Relaxed structures: Fd-3m Co3O4(110) on Fd-3m Si(110)

1 cell of Co3O4(110) on 2 of Si(110), with [1-10] along [001]; the film is strained by −4.3% and −4.3% in the plane and +4.7% along its normal. The learned potential PET-MAD placed the film on the substrate, for up to three pairs of terminations. DFT then relaxed up to 6 Å on each side of the interface, with the rest of the substrate held and the rest of the film rigid, and the same atoms of each slab alone.

The interface (48 Co, 4 H, 64 O and 48 Si atoms), relaxed in r2SCAN+rVV10:
164
Lattice="0 5.431 0 -7.6806 0 0 0 0 60.48" pbc="T T F"
H -7.673 2.223 6.726
H -3.832 2.223 6.726
H -5.749 4.58 6.726
H -1.909 4.58 6.726
Si -5.753 0.02 7.942
Si -1.913 0.02 7.942
Si -7.672 1.355 7.943
Si -3.832 1.355 7.943
Si -7.675 2.723 9.842
Si -3.835 2.723 9.842
Si -5.754 4.077 9.841
Si -1.914 4.077 9.841
Si -5.758 0.004 11.756
Si -1.918 0.004 11.756
Si -7.677 1.359 11.755
Si -3.836 1.359 11.755
Si -3.84 2.716 13.669
Si 0 2.716 13.669
Si -5.76 4.073 13.669
Si -1.92 4.073 13.669
Si -5.76 0 15.589
Si -1.92 0 15.589
Si -3.84 1.358 15.589
Si 0 1.358 15.589
Si -3.84 2.716 17.51
Si 0 2.716 17.51
Si -5.76 4.073 17.51
Si -1.92 4.073 17.51
Si -5.76 0 19.43
Si -1.92 0 19.43
Si -3.84 1.358 19.43
Si 0 1.358 19.43
Si -3.84 2.716 21.35
Si 0 2.716 21.35
Si -5.76 4.073 21.35
Si -1.92 4.073 21.35
Si -5.76 0 23.27
Si -1.92 0 23.27
Si -3.84 1.358 23.27
Si 0 1.358 23.27
Si -0.002 2.706 25.216
Si -5.73 4.056 25.159
Si -1.941 4.061 25.174
Si -3.834 2.675 25.257
Si -5.614 0.048 27.005
Si -2.037 0.055 27.028
Si -7.662 1.274 27.125
Si -3.824 1.56 27.382
Si -5.773 4.135 28.91
Si -0.009 2.797 28.951
Si -1.987 4.145 28.986
Si -3.938 3.055 29.933
O -5.998 5.409 29.955
O -1.893 0.014 30.09
Co -0.048 0.749 30.054
O -3.925 1.758 31.072
Co -2.022 1.568 31.41
Co -6.832 2.886 31.4
O -3.946 4.084 31.447
Co -2.027 4.181 31.542
Co -5.037 0.251 31.564
O -0.214 4.338 31.672
O -0.218 1.424 31.819
O -2.051 0.109 32.825
O -2.179 2.835 32.772
Co -4.011 2.841 32.937
Co -0.179 0.11 33.073
O -5.852 2.818 33.128
O -5.986 0.107 33.198
O -4.05 1.609 34.42
Co -1.233 2.806 34.431
O -4.048 4.001 34.438
Co -2.949 0.094 34.467
O -0.101 1.317 34.522
Co -5.919 1.464 34.473
Co -5.913 4.159 34.469
O -0.097 4.295 34.498
O -6.01 0.089 35.78
O -5.813 2.804 35.78
Co -0.151 0.089 35.933
Co -3.991 2.804 35.933
O -1.972 0.089 36.086
O -2.17 2.804 36.086
Co -4.951 0.089 37.418
O -0.25 1.307 37.418
Co -2.071 1.447 37.418
O -3.893 1.587 37.418
Co -6.872 2.804 37.418
O -3.893 4.022 37.418
Co -2.071 4.162 37.418
O -0.25 4.302 37.418
O -1.972 0.089 38.75
O -2.17 2.804 38.75
Co -0.151 0.089 38.903
Co -3.991 2.804 38.903
O -6.01 0.089 39.056
O -5.813 2.804 39.056
Co -3.031 0.089 40.388
O -0.052 1.307 40.388
Co -5.912 1.447 40.388
O -4.09 1.587 40.388
Co -1.111 2.804 40.388
O -4.09 4.022 40.388
Co -5.912 4.162 40.388
O -0.052 4.302 40.388
O -6.01 0.089 41.721
O -5.813 2.804 41.721
Co -0.151 0.089 41.874
Co -3.991 2.804 41.874
O -1.972 0.089 42.026
O -2.17 2.804 42.026
Co -4.951 0.089 43.359
O -0.25 1.307 43.359
Co -2.071 1.447 43.359
O -3.893 1.587 43.359
Co -6.872 2.804 43.359
O -3.893 4.022 43.359
Co -2.071 4.162 43.359
O -0.25 4.302 43.359
O -1.972 0.089 44.691
O -2.17 2.804 44.691
Co -0.151 0.089 44.844
Co -3.991 2.804 44.844
O -6.01 0.089 44.997
O -5.813 2.804 44.997
Co -3.031 0.089 46.329
O -0.052 1.307 46.329
Co -5.912 1.447 46.329
O -4.09 1.587 46.329
Co -1.111 2.804 46.329
O -4.09 4.022 46.329
Co -5.912 4.162 46.329
O -0.052 4.302 46.329
O -6.01 0.089 47.661
O -5.813 2.804 47.661
Co -0.151 0.089 47.814
Co -3.991 2.804 47.814
O -1.972 0.089 47.967
O -2.17 2.804 47.967
Co -4.951 0.089 49.299
O -0.25 1.307 49.299
Co -2.071 1.447 49.299
O -3.893 1.587 49.299
Co -6.872 2.804 49.299
O -3.893 4.022 49.299
Co -2.071 4.162 49.299
O -0.25 4.302 49.299
O -1.972 0.089 50.632
O -2.17 2.804 50.632
Co -0.151 0.089 50.785
Co -3.991 2.804 50.785
O -6.01 0.089 50.938
O -5.813 2.804 50.938
Co -3.031 0.089 52.27
O -0.052 1.307 52.27
Co -5.912 1.447 52.27
O -4.09 1.587 52.27
Co -1.111 2.804 52.27
O -4.09 4.022 52.27
Co -5.912 4.162 52.27
O -0.052 4.302 52.27
O -5.813 2.804 53.602
Co -3.991 2.804 53.755
O -2.17 2.804 53.908

The strained slab of Fd-3m Co3O4(110) alone (48 Co and 64 O atoms), relaxed in r2SCAN+rVV10:
112
Lattice="0 5.431 0 -7.6806 0 0 0 0 38.4" pbc="T T F"
O -6.161 0.125 7.236
O -2.058 0.115 7.542
Co -0.174 0.106 7.454
Co -5.031 0.113 8.64
Co -2.173 1.445 8.849
O -0.25 1.361 8.855
Co -6.755 2.81 8.883
Co -2.168 4.208 8.86
O -0.241 4.261 8.88
O -3.978 1.578 8.957
O -3.969 4.084 8.957
O -2.179 2.829 10.114
O -2 0.119 10.175
Co -0.157 0.111 10.319
Co -4.031 2.831 10.311
O -5.985 0.114 10.472
O -5.863 2.834 10.529
Co -2.959 0.115 11.794
O -0.113 1.321 11.783
Co -5.926 1.464 11.798
O -4.062 1.621 11.808
Co -1.238 2.83 11.765
O -4.061 4.042 11.809
Co -5.925 4.198 11.799
O -0.113 4.34 11.786
O -6.024 0.116 13.106
O -5.826 2.831 13.106
Co -0.165 0.116 13.259
Co -4.005 2.831 13.259
O -1.986 0.116 13.412
O -2.184 2.831 13.412
Co -4.965 0.116 14.744
O -0.264 1.334 14.744
Co -2.085 1.474 14.744
O -3.906 1.613 14.744
Co -6.885 2.831 14.744
O -3.906 4.049 14.744
Co -2.085 4.189 14.744
O -0.264 4.329 14.744
O -1.986 0.116 16.077
O -2.184 2.831 16.077
Co -0.165 0.116 16.23
Co -4.005 2.831 16.23
O -6.024 0.116 16.383
O -5.826 2.831 16.383
Co -3.045 0.116 17.715
O -0.066 1.334 17.715
Co -5.925 1.474 17.715
O -4.104 1.613 17.715
Co -1.125 2.831 17.715
O -4.104 4.049 17.715
Co -5.925 4.189 17.715
O -0.066 4.329 17.715
O -6.024 0.116 19.047
O -5.826 2.831 19.047
Co -0.165 0.116 19.2
Co -4.005 2.831 19.2
O -1.986 0.116 19.353
O -2.184 2.831 19.353
Co -4.965 0.116 20.685
O -0.264 1.334 20.685
Co -2.085 1.474 20.685
O -3.906 1.613 20.685
Co -6.885 2.831 20.685
O -3.906 4.049 20.685
Co -2.085 4.189 20.685
O -0.264 4.329 20.685
O -1.986 0.116 22.017
O -2.184 2.831 22.017
Co -0.165 0.116 22.17
Co -4.005 2.831 22.17
O -6.024 0.116 22.323
O -5.826 2.831 22.323
Co -3.045 0.116 23.655
O -0.066 1.334 23.655
Co -5.925 1.474 23.655
O -4.104 1.613 23.655
Co -1.125 2.831 23.655
O -4.104 4.049 23.655
Co -5.925 4.189 23.655
O -0.066 4.329 23.655
O -6.024 0.116 24.988
O -5.826 2.831 24.988
Co -0.165 0.116 25.141
Co -4.005 2.831 25.141
O -1.986 0.116 25.294
O -2.184 2.831 25.294
Co -4.965 0.116 26.626
O -0.264 1.334 26.626
Co -2.085 1.474 26.626
O -3.906 1.613 26.626
Co -6.885 2.831 26.626
O -3.906 4.049 26.626
Co -2.085 4.189 26.626
O -0.264 4.329 26.626
O -1.986 0.116 27.958
O -2.184 2.831 27.958
Co -0.165 0.116 28.111
Co -4.005 2.831 28.111
O -6.024 0.116 28.264
O -5.826 2.831 28.264
Co -3.045 0.116 29.596
O -0.066 1.334 29.596
Co -5.925 1.474 29.596
O -4.104 1.613 29.596
Co -1.125 2.831 29.596
O -4.104 4.049 29.596
Co -5.925 4.189 29.596
O -0.066 4.329 29.596
O -5.826 2.831 30.928
Co -4.005 2.831 31.081
O -2.184 2.831 31.234
